Relaxed structures: Mg2CdZn2Se5

Films of Mg2CdZn2Se5 with (100) faces were cut to different thicknesses. Each has the bulk's composition, and bare surfaces. Indices refer to the conventional cell of the ordered crystal (Imm2). The in-plane lattice was held at the bulk's, and all atoms relaxed.

Mg2CdZn2Se5 (Imm2), relaxed in HSE06:
{"group": "Imm2", "cell": {"a": 4.153, "b": 20.759, "c": 5.924}, "sites": [["Cd", "2a", 0, 0, 0.994], ["Mg", "4d", 0, 0.2003, 0.9984], ["Se", "2b", 0, 0.5, 0.7702], ["Se", "4d", 0, 0.1029, 0.7294], ["Se", "4d", 0, 0.303, 0.7531], ["Zn", "4d", 0, 0.4, 0.9968]]}

Mg2CdZn2Se5 (Imm2), relaxed in PBEsol:
{"group": "Imm2", "cell": {"a": 4.116, "b": 20.582, "c": 5.887}, "sites": [["Cd", "2a", 0, 0, 0.9937], ["Mg", "4d", 0, 0.1999, 0.9984], ["Se", "2b", 0, 0.5, 0.7697], ["Se", "4d", 0, 0.1022, 0.7268], ["Se", "4d", 0, 0.3039, 0.7559], ["Zn", "4d", 0, 0.4008, 0.997]]}

The (100) surface of Mg2CdZn2Se5 (Imm2), 4.1 Å film, relaxed in HSE06:
20
Lattice="5.9236 0 0 0 20.7593 0 0 0 15.058" pbc="T T F"
Se 1.588 8.22 6.064
Se 1.588 12.54 6.064
Se 1.747 3.991 6.472
Se 1.747 16.769 6.472
Se 1.809 0 6.575
Cd 2.717 10.38 6.929
Mg 2.669 6.232 7.154
Mg 2.669 14.528 7.154
Zn 2.75 2.035 7.448
Zn 2.75 18.724 7.448
Zn 5.712 8.344 7.61
Zn 5.712 12.415 7.61
Mg 5.631 4.148 7.904
Mg 5.631 16.611 7.904
Cd 5.679 0 8.129
Se 4.771 10.38 8.483
Se 4.709 6.389 8.586
Se 4.709 14.37 8.586
Se 4.549 2.16 8.994
Se 4.549 18.599 8.994

The (100) surface of Mg2CdZn2Se5 (Imm2), 4.1 Å film, relaxed in PBEsol:
20
Lattice="5.8867 0 0 0 20.5819 0 0 0 15.058" pbc="T T F"
Se 1.568 8.16 6.046
Se 1.568 12.422 6.046
Se 1.765 3.94 6.462
Se 1.765 16.642 6.462
Se 1.796 0 6.576
Cd 2.698 10.291 6.939
Mg 2.636 6.193 7.2
Mg 2.636 14.388 7.2
Zn 2.732 2.006 7.473
Zn 2.732 18.576 7.473
Zn 5.675 8.285 7.585
Zn 5.675 12.296 7.585
Mg 5.579 4.097 7.858
Mg 5.579 16.484 7.858
Cd 5.641 0 8.119
Se 4.739 10.291 8.482
Se 4.709 6.351 8.596
Se 4.709 14.231 8.596
Se 4.511 2.131 9.012
Se 4.511 18.451 9.012

The (100) surface of Mg2CdZn2Se5 (Imm2), 4.1 Å film, relaxed in r2SCAN:
20
Lattice="5.9124 0 0 0 20.6821 0 0 0 15.058" pbc="T T F"
Se 1.576 8.193 6.056
Se 1.576 12.489 6.056
Se 1.751 3.964 6.485
Se 1.751 16.718 6.485
Se 1.822 0 6.573
Cd 2.713 10.341 6.943
Mg 2.655 6.214 7.16
Mg 2.655 14.468 7.16
Zn 2.746 2.021 7.461
Zn 2.746 18.662 7.461
Zn 5.702 8.32 7.597
Zn 5.702 12.362 7.597
Mg 5.611 4.127 7.898
Mg 5.611 16.555 7.898
Cd 5.67 0 8.115
Se 4.778 10.341 8.485
Se 4.707 6.377 8.573
Se 4.707 14.305 8.573
Se 4.532 2.148 9.002
Se 4.532 18.534 9.002

The (100) surface of Mg2CdZn2Se5 (Imm2), 6.2 Å film, relaxed in HSE06:
30
Lattice="5.9236 0 0 0 20.7593 0 0 0 17.1159" pbc="T T F"
Se 1.586 0 6.283
Se 1.518 4.04 6.36
Se 1.409 8.222 6.383
Se 1.409 12.537 6.383
Se 1.518 16.719 6.36
Mg 2.772 6.162 6.815
Cd 2.747 10.38 6.845
Mg 2.772 14.597 6.815
Zn 2.682 2.029 6.909
Zn 2.682 18.73 6.909
Cd 0.186 0 8.558
Se 4.469 2.104 8.558
Mg 0.164 4.133 8.558
Se 4.621 6.273 8.558
Zn 0.235 8.281 8.558
Se 4.747 10.38 8.558
Zn 0.235 12.478 8.558
Se 4.621 14.486 8.558
Mg 0.164 16.626 8.558
Se 4.469 18.655 8.558
Zn 2.682 2.029 10.207
Zn 2.682 18.73 10.207
Mg 2.772 6.162 10.301
Cd 2.747 10.38 10.271
Mg 2.772 14.597 10.301
Se 1.409 8.222 10.733
Se 1.409 12.537 10.733
Se 1.586 0 10.833
Se 1.518 4.04 10.756
Se 1.518 16.719 10.756

The (100) surface of Mg2CdZn2Se5 (Imm2), 6.2 Å film, relaxed in PBEsol:
30
Lattice="5.8867 0 0 0 20.5819 0 0 0 17.1159" pbc="T T F"
Se 1.564 0 6.288
Se 1.507 3.987 6.351
Se 1.38 8.166 6.387
Se 1.38 12.416 6.387
Se 1.507 16.595 6.351
Mg 2.755 6.112 6.835
Mg 2.755 14.47 6.835
Cd 2.726 10.291 6.904
Zn 2.646 2.001 6.958
Zn 2.646 18.581 6.958
Cd 0.202 0 8.558
Se 4.442 2.075 8.558
Mg 0.182 4.094 8.558
Se 4.62 6.24 8.558
Zn 0.261 8.216 8.558
Se 4.747 10.291 8.558
Zn 0.261 12.366 8.558
Se 4.62 14.342 8.558
Mg 0.182 16.488 8.558
Se 4.442 18.506 8.558
Zn 2.646 2.001 10.158
Cd 2.726 10.291 10.212
Zn 2.646 18.581 10.158
Mg 2.755 6.112 10.28
Mg 2.755 14.47 10.28
Se 1.38 8.166 10.729
Se 1.38 12.416 10.729
Se 1.564 0 10.828
Se 1.507 3.987 10.765
Se 1.507 16.595 10.765

The (100) surface of Mg2CdZn2Se5 (Imm2), 6.2 Å film, relaxed in r2SCAN:
30
Lattice="5.9124 0 0 0 20.6821 0 0 0 17.1159" pbc="T T F"
Se 1.591 0 6.28
Se 1.517 4.014 6.366
Se 1.398 8.19 6.388
Se 1.398 12.492 6.388
Se 1.517 16.668 6.366
Mg 2.771 6.137 6.813
Mg 2.771 14.545 6.813
Zn 2.665 2.015 6.935
Cd 2.739 10.341 6.873
Zn 2.665 18.667 6.935
Cd 0.198 0 8.558
Se 4.456 2.092 8.558
Mg 0.16 4.117 8.558
Se 4.615 6.259 8.558
Zn 0.245 8.249 8.558
Se 4.761 10.341 8.558
Zn 0.245 12.433 8.558
Se 4.615 14.423 8.558
Mg 0.16 16.565 8.558
Se 4.456 18.59 8.558
Zn 2.665 2.015 10.181
Cd 2.739 10.341 10.243
Zn 2.665 18.667 10.181
Mg 2.771 6.137 10.303
Mg 2.771 14.545 10.303
Se 1.398 8.19 10.728
Se 1.398 12.492 10.728
Se 1.591 0 10.835
Se 1.517 4.014 10.75
Se 1.517 16.668 10.75

The (100) surface of Mg2CdZn2Se5 (Imm2), 8.2 Å film, relaxed in HSE06:
40
Lattice="5.9236 0 0 0 20.7593 0 0 0 19.1739" pbc="T T F"
Se 1.663 0 6.333
Se 1.541 4.001 6.348
Se 1.37 8.205 6.253
Se 1.37 12.555 6.253
Se 1.541 16.758 6.348
Mg 2.678 6.166 6.909
Cd 2.623 10.38 6.851
Mg 2.678 14.593 6.909
Zn 2.686 2.034 7.086
Zn 2.686 18.725 7.086
Zn 0.094 8.298 8.322
Zn 0.094 12.462 8.322
Mg 0.106 4.133 8.44
Mg 0.106 16.626 8.44
Cd 0.13 0 8.463
Se 4.655 10.38 8.483
Se 4.571 6.274 8.579
Se 4.571 14.485 8.579
Se 4.451 2.112 8.734
Se 4.451 18.648 8.734
Se 1.489 8.268 10.439
Se 1.489 12.491 10.439
Se 1.609 4.106 10.595
Se 1.609 16.654 10.595
Se 1.693 0 10.691
Mg 3.068 6.247 10.734
Cd 3.092 10.38 10.711
Mg 3.068 14.513 10.734
Zn 3.056 2.082 10.851
Zn 3.056 18.677 10.851
Zn 5.648 8.346 12.088
Zn 5.648 12.414 12.088
Cd 5.585 0 12.323
Mg 5.64 4.214 12.265
Mg 5.64 16.546 12.265
Se 4.503 6.379 12.826
Se 4.625 10.38 12.841
Se 4.503 14.381 12.826
Se 4.332 2.175 12.921
Se 4.332 18.584 12.921

The (100) surface of Mg2CdZn2Se5 (Imm2), 8.2 Å film, relaxed in PBEsol:
40
Lattice="5.8867 0 0 0 20.5819 0 0 0 19.1739" pbc="T T F"
Se 1.647 0 6.342
Se 1.544 3.949 6.336
Se 1.338 8.149 6.271
Se 1.338 12.433 6.271
Se 1.544 16.633 6.336
Cd 2.587 10.291 6.932
Mg 2.648 6.119 6.97
Mg 2.648 14.462 6.97
Zn 2.653 2.007 7.133
Zn 2.653 18.575 7.133
Zn 0.104 8.236 8.336
Zn 0.104 12.346 8.336
Mg 0.116 4.085 8.427
Mg 0.116 16.497 8.427
Cd 0.144 0 8.47
Se 4.637 10.291 8.505
Se 4.568 6.235 8.607
Se 4.568 14.347 8.607
Se 4.418 2.079 8.748
Se 4.418 18.503 8.748
Se 1.475 8.212 10.426
Se 1.475 12.37 10.426
Se 1.624 4.056 10.567
Se 1.624 16.526 10.567
Se 1.693 0 10.669
Mg 3.059 6.206 10.747
Cd 3.088 10.291 10.704
Mg 3.059 14.376 10.747
Zn 3.047 2.055 10.838
Zn 3.047 18.527 10.838
Zn 5.596 8.284 12.041
Zn 5.596 12.298 12.041
Cd 5.531 0 12.242
Mg 5.592 4.172 12.204
Mg 5.592 16.41 12.204
Se 4.488 6.342 12.838
Se 4.591 10.291 12.832
Se 4.488 14.24 12.838
Se 4.281 2.142 12.903
Se 4.281 18.439 12.903

The (100) surface of Mg2CdZn2Se5 (Imm2), 8.2 Å film, relaxed in r2SCAN:
40
Lattice="5.9124 0 0 0 20.6821 0 0 0 19.1739" pbc="T T F"
Se 1.676 0 6.33
Se 1.351 8.174 6.263
Se 1.351 12.508 6.263
Se 1.545 3.974 6.358
Se 1.545 16.708 6.358
Mg 2.675 6.144 6.908
Cd 2.603 10.341 6.892
Mg 2.675 14.538 6.908
Zn 2.674 2.02 7.109
Zn 2.674 18.662 7.109
Zn 0.098 8.267 8.331
Zn 0.098 12.415 8.331
Mg 0.106 4.117 8.444
Mg 0.106 16.565 8.444
Cd 0.142 0 8.459
Se 4.659 10.341 8.491
Se 4.564 6.258 8.579
Se 4.564 14.424 8.579
Se 4.438 2.101 8.738
Se 4.438 18.581 8.738
Se 1.482 8.24 10.435
Se 1.482 12.442 10.435
Se 1.608 4.083 10.595
Se 1.608 16.599 10.595
Se 1.703 0 10.683
Mg 3.062 6.224 10.73
Cd 3.098 10.341 10.714
Mg 3.062 14.458 10.73
Zn 3.054 2.074 10.842
Zn 3.054 18.608 10.842
Zn 5.631 8.321 12.065
Zn 5.631 12.361 12.065
Cd 5.559 0 12.282
Mg 5.632 4.197 12.265
Mg 5.632 16.485 12.265
Se 4.501 6.367 12.816
Se 4.632 10.341 12.844
Se 4.501 14.315 12.816
Se 4.308 2.167 12.911
Se 4.308 18.515 12.911
